Relaxed structures from a DFT study of cyclo[CCCH2CCHCHCHCH] adsorbed on Al/Ir-terminated IrAl(110)

They can include metastable forms and reference structures, such as a clean host or a free molecule. Learned potentials proposed many of the starting structures, and made any amorphous part.

A slab (Al32C8H6Ir32), relaxed in rev-vdW-DF2 with the first 32 atoms held:
78
Lattice="10.4141 0 0 -3.4714 9.8185 0 0 0 22.5" pbc="T T F"
Ir 0.868 1.227 6
Al 3.471 1.227 6
Ir 6.075 1.227 6
Al 8.678 1.227 6
Al 0 3.682 6
Ir 2.603 3.682 6
Al 5.207 3.682 6
Ir 7.81 3.682 6
Ir -0.868 6.136 6
Al 1.736 6.136 6
Ir 4.339 6.136 6
Al 6.943 6.136 6
Al -1.736 8.591 6
Ir 0.868 8.591 6
Al 3.471 8.591 6
Ir 6.075 8.591 6
Al 0 0 8.126
Ir 2.603 0 8.126
Al 5.207 0 8.126
Ir 7.81 0 8.126
Ir -0.868 2.455 8.126
Al 1.736 2.455 8.126
Ir 4.339 2.455 8.126
Al 6.943 2.455 8.126
Al -1.736 4.909 8.126
Ir 0.868 4.909 8.126
Al 3.471 4.909 8.126
Ir 6.075 4.909 8.126
Ir -2.603 7.364 8.126
Al 0 7.364 8.126
Ir 2.603 7.364 8.126
Al 5.207 7.364 8.126
Ir 6.062 1.21 10.19
Ir 0.817 1.268 10.237
Ir 2.629 3.66 10.231
Ir 7.823 3.704 10.21
Ir -0.856 6.155 10.178
Al -1.755 8.607 10.247
Ir 0.866 8.585 10.198
Ir 6.033 8.605 10.232
Al 3.442 1.202 10.257
Al 8.68 1.224 10.289
Al 0.019 3.692 10.296
Al 5.201 3.68 10.295
Al 1.752 6.128 10.254
Ir 4.391 6.102 10.255
Al 6.951 6.162 10.294
Al 3.463 8.571 10.29
Al 6.886 2.463 12.206
Ir 7.797 0.002 12.339
Ir 4.285 2.377 12.306
Ir 0.903 4.949 12.285
Al -1.643 5.038 12.327
Ir 2.586 7.319 12.283
Ir -2.585 7.426 12.278
Ir -0.915 9.787 12.266
Ir 9.497 2.483 12.447
Ir 6.113 4.899 12.443
Al 10.402 0.018 12.54
Al 1.692 2.446 12.498
Al 3.478 4.895 12.498
Al 5.21 7.382 12.52
Al 1.652 9.674 12.528
Al -0.002 7.372 12.607
C 6.839 1.074 13.886
C 5.538 1.604 13.866
C 8.274 2.841 14.04
C 7.54 4.134 14.198
H 8.264 4.964 14.366
C 6.259 4.503 14.766
C 7.802 1.671 14.913
C 4.898 2.369 14.93
H 8.627 0.996 15.163
H 6.265 5.507 15.202
C 5.231 3.643 15.311
H 4.053 1.883 15.427
H 7.288 2.016 15.826
H 4.579 4.125 16.046

A slab (Al32C8H6Ir32), relaxed in rev-vdW-DF2 with the first 32 atoms held:
78
Lattice="10.4141 0 0 -3.4714 9.8185 0 0 0 22.5" pbc="T T F"
Ir 0.868 1.227 6
Al 3.471 1.227 6
Ir 6.075 1.227 6
Al 8.678 1.227 6
Al 0 3.682 6
Ir 2.603 3.682 6
Al 5.207 3.682 6
Ir 7.81 3.682 6
Ir -0.868 6.136 6
Al 1.736 6.136 6
Ir 4.339 6.136 6
Al 6.943 6.136 6
Al -1.736 8.591 6
Ir 0.868 8.591 6
Al 3.471 8.591 6
Ir 6.075 8.591 6
Al 0 0 8.126
Ir 2.603 0 8.126
Al 5.207 0 8.126
Ir 7.81 0 8.126
Ir -0.868 2.455 8.126
Al 1.736 2.455 8.126
Ir 4.339 2.455 8.126
Al 6.943 2.455 8.126
Al -1.736 4.909 8.126
Ir 0.868 4.909 8.126
Al 3.471 4.909 8.126
Ir 6.075 4.909 8.126
Ir -2.603 7.364 8.126
Al 0 7.364 8.126
Ir 2.603 7.364 8.126
Al 5.207 7.364 8.126
Ir 0.844 1.24 10.204
Ir 6.064 1.246 10.21
Ir 7.851 3.64 10.223
Ir 2.603 3.713 10.224
Ir -0.826 6.108 10.239
Ir 4.34 6.138 10.195
Ir 0.828 8.599 10.236
Ir 6.073 8.58 10.189
Al 3.483 1.219 10.281
Al 8.658 1.199 10.27
Al -0.003 3.69 10.292
Al 5.232 3.691 10.28
Al 6.951 6.128 10.258
Al 1.738 6.157 10.295
Al -1.739 8.587 10.298
Al 3.459 8.593 10.259
Al 1.785 2.501 12.249
Ir 6.095 4.933 12.28
Ir 7.791 7.341 12.289
Ir 2.63 7.379 12.289
Ir 4.335 9.771 12.281
Ir 2.634 0.056 12.378
Ir -0.826 2.427 12.424
Ir 4.42 2.359 12.357
Al 8.629 4.925 12.439
Al 3.538 4.955 12.443
Al 6.919 9.737 12.401
Al 6.971 2.454 12.508
Ir 0.839 4.919 12.499
Al -0.016 7.412 12.508
Al 1.776 9.775 12.545
Al 5.212 7.351 12.595
C 2.208 1.4 14.019
C 3.205 2.355 14.047
C 0.099 2.582 14.17
C 0.202 4.027 14.479
H -0.757 4.464 14.792
C 1.337 4.854 14.763
C 0.957 1.569 14.917
H 0.424 0.613 15.045
C 3.451 3.418 15.004
H 1.042 5.849 15.109
C 2.678 4.513 15.236
H 4.452 3.409 15.449
H 3.128 5.301 15.848
H 1.254 1.95 15.909

A slab (Al32C8H6Ir32), relaxed in rev-vdW-DF2 with the first 32 atoms held:
78
Lattice="10.4141 0 0 -3.4714 9.8185 0 0 0 22.5" pbc="T T F"
Ir 0.868 1.227 6
Al 3.471 1.227 6
Ir 6.075 1.227 6
Al 8.678 1.227 6
Al 0 3.682 6
Ir 2.603 3.682 6
Al 5.207 3.682 6
Ir 7.81 3.682 6
Ir -0.868 6.136 6
Al 1.736 6.136 6
Ir 4.339 6.136 6
Al 6.943 6.136 6
Al -1.736 8.591 6
Ir 0.868 8.591 6
Al 3.471 8.591 6
Ir 6.075 8.591 6
Al 0 0 8.126
Ir 2.603 0 8.126
Al 5.207 0 8.126
Ir 7.81 0 8.126
Ir -0.868 2.455 8.126
Al 1.736 2.455 8.126
Ir 4.339 2.455 8.126
Al 6.943 2.455 8.126
Al -1.736 4.909 8.126
Ir 0.868 4.909 8.126
Al 3.471 4.909 8.126
Ir 6.075 4.909 8.126
Ir -2.603 7.364 8.126
Al 0 7.364 8.126
Ir 2.603 7.364 8.126
Al 5.207 7.364 8.126
Ir 0.862 1.229 10.2
Ir 6.024 1.249 10.234
Ir 2.598 3.643 10.199
Ir 7.783 3.713 10.224
Ir -0.843 6.118 10.21
Ir 4.322 6.168 10.206
Ir 6.074 8.601 10.194
Al 3.463 1.204 10.306
Al 8.662 1.237 10.253
Al -0.026 3.667 10.287
Al 5.221 3.684 10.28
Al 1.729 6.137 10.271
Al 6.952 6.156 10.271
Al -1.73 8.595 10.261
Ir 0.913 8.566 10.254
Al 3.48 8.621 10.291
Al 3.449 4.84 12.192
Ir 7.825 0.044 12.286
Ir 9.512 2.42 12.283
Ir 6.091 4.933 12.327
Ir -2.6 7.404 12.277
Ir -0.907 9.811 12.297
Ir 0.848 4.963 12.356
Ir 2.583 7.309 12.426
Al 1.656 2.415 12.507
Ir 4.375 2.473 12.472
Al 6.957 2.463 12.514
Al 8.669 4.915 12.501
Al -0.056 7.406 12.468
Al 5.267 7.467 12.463
Al 1.741 9.81 12.515
Al 10.409 0.009 12.605
C 4.771 5.383 13.888
C 3.683 6.236 13.87
C 3.953 3.17 14.286
C 1.405 5.247 14.52
C 2.408 6.367 14.501
C 2.637 2.926 14.842
C 1.604 3.847 14.938
H 2.383 1.878 15.047
C 4.742 4.294 14.957
H 0.475 5.613 14.975
H 5.761 3.96 15.2
H 2.261 7.164 15.238
H 0.652 3.406 15.26
H 4.24 4.635 15.879

A slab (Al32C8H6Ir32), relaxed in rev-vdW-DF2 with the first 32 atoms held:
78
Lattice="10.4141 0 0 -3.4714 9.8185 0 0 0 22.5" pbc="T T F"
Ir 0.868 1.227 6
Al 3.471 1.227 6
Ir 6.075 1.227 6
Al 8.678 1.227 6
Al 0 3.682 6
Ir 2.603 3.682 6
Al 5.207 3.682 6
Ir 7.81 3.682 6
Ir -0.868 6.136 6
Al 1.736 6.136 6
Ir 4.339 6.136 6
Al 6.943 6.136 6
Al -1.736 8.591 6
Ir 0.868 8.591 6
Al 3.471 8.591 6
Ir 6.075 8.591 6
Al 0 0 8.126
Ir 2.603 0 8.126
Al 5.207 0 8.126
Ir 7.81 0 8.126
Ir -0.868 2.455 8.126
Al 1.736 2.455 8.126
Ir 4.339 2.455 8.126
Al 6.943 2.455 8.126
Al -1.736 4.909 8.126
Ir 0.868 4.909 8.126
Al 3.471 4.909 8.126
Ir 6.075 4.909 8.126
Ir -2.603 7.364 8.126
Al 0 7.364 8.126
Ir 2.603 7.364 8.126
Al 5.207 7.364 8.126
Ir 6.106 1.204 10.226
Ir 0.844 1.254 10.204
Ir 2.607 3.69 10.192
Ir 7.858 3.654 10.243
Ir 4.335 6.136 10.191
Ir -0.903 6.156 10.221
Al 1.725 6.151 10.249
Ir 0.84 8.624 10.226
Ir 6.041 8.566 10.222
Al 3.473 1.239 10.277
Al 8.662 1.216 10.282
Al 0.017 3.719 10.276
Al 5.215 3.685 10.254
Al 6.953 6.122 10.315
Al -1.729 8.577 10.294
Al 3.442 8.587 10.291
Al 6.934 9.742 12.197
Ir 2.609 0.009 12.336
Ir 4.346 2.491 12.273
Ir 6.044 4.88 12.284
Ir 0.9 4.955 12.277
Ir 2.575 7.336 12.275
Ir 9.551 2.436 12.379
Al 5.15 7.29 12.407
Al 5.174 0 12.51
Ir 7.768 0.067 12.466
Al 6.892 2.497 12.451
Al 1.816 2.559 12.462
Al -1.718 4.898 12.521
Ir -2.516 7.322 12.471
Al 3.475 4.919 12.605
Al 0.025 7.368 12.551
C 0.246 1.408 13.83
C 1.28 0.492 13.883
C 7.258 8.157 14.247
C 9.429 1.726 14.49
H 5.439 7.094 14.506
C 5.879 8.112 14.52
C 8.313 0.755 14.592
C 4.857 9.14 14.658
H 3.9 8.727 14.995
C -2.332 9.236 14.954
H 7.422 1.195 15.053
H 9.409 2.552 15.208
H -1.354 8.833 15.248
H -2.858 9.614 15.848

A slab (Al32C8H6Ir32), relaxed in rev-vdW-DF2 with the first 32 atoms held:
78
Lattice="10.4141 0 0 -3.4714 9.8185 0 0 0 22.5" pbc="T T F"
Ir 0.868 1.227 6
Al 3.471 1.227 6
Ir 6.075 1.227 6
Al 8.678 1.227 6
Al 0 3.682 6
Ir 2.603 3.682 6
Al 5.207 3.682 6
Ir 7.81 3.682 6
Ir -0.868 6.136 6
Al 1.736 6.136 6
Ir 4.339 6.136 6
Al 6.943 6.136 6
Al -1.736 8.591 6
Ir 0.868 8.591 6
Al 3.471 8.591 6
Ir 6.075 8.591 6
Al 0 0 8.126
Ir 2.603 0 8.126
Al 5.207 0 8.126
Ir 7.81 0 8.126
Ir -0.868 2.455 8.126
Al 1.736 2.455 8.126
Ir 4.339 2.455 8.126
Al 6.943 2.455 8.126
Al -1.736 4.909 8.126
Ir 0.868 4.909 8.126
Al 3.471 4.909 8.126
Ir 6.075 4.909 8.126
Ir -2.603 7.364 8.126
Al 0 7.364 8.126
Ir 2.603 7.364 8.126
Al 5.207 7.364 8.126
Ir 0.872 1.221 10.199
Ir 6.03 1.245 10.236
Ir 2.63 3.636 10.203
Al -0.021 3.672 10.238
Ir 7.782 3.715 10.216
Ir -0.869 6.147 10.195
Ir 4.333 6.139 10.207
Ir 0.904 8.57 10.243
Ir 6.076 8.6 10.195
Al 3.474 1.205 10.323
Al 8.669 1.242 10.264
Al 5.213 3.676 10.284
Al 1.729 6.14 10.282
Al 6.952 6.165 10.264
Al -1.722 8.599 10.26
Al 3.477 8.598 10.288
Ir 0.814 4.853 12.237
Ir 7.831 0.024 12.277
Ir -0.87 2.468 12.274
Al 3.364 4.862 12.298
Ir 6.076 4.952 12.291
Ir -2.578 7.408 12.275
Ir -0.888 9.785 12.305
Ir 2.647 7.356 12.366
Al 1.702 2.404 12.463
Ir 4.41 2.5 12.5
Al 6.988 2.458 12.484
Al 8.662 4.927 12.524
Al 0.017 7.336 12.514
Al 5.273 7.449 12.497
Al 1.734 9.811 12.524
Al -0.003 0.03 12.567
C 4.825 5.444 13.875
C 3.713 6.309 13.961
C 4.093 3.275 14.352
C 4.995 4.373 14.937
H 2.426 2.107 15.025
H 6.038 4.037 15
C 2.879 3.107 15.079
C 2.896 6.436 15.155
H 2.709 7.473 15.454
C 2.161 4.05 15.808
H 4.653 4.694 15.933
C 2.249 5.471 15.907
H 1.31 3.634 16.358
H 1.593 5.886 16.678
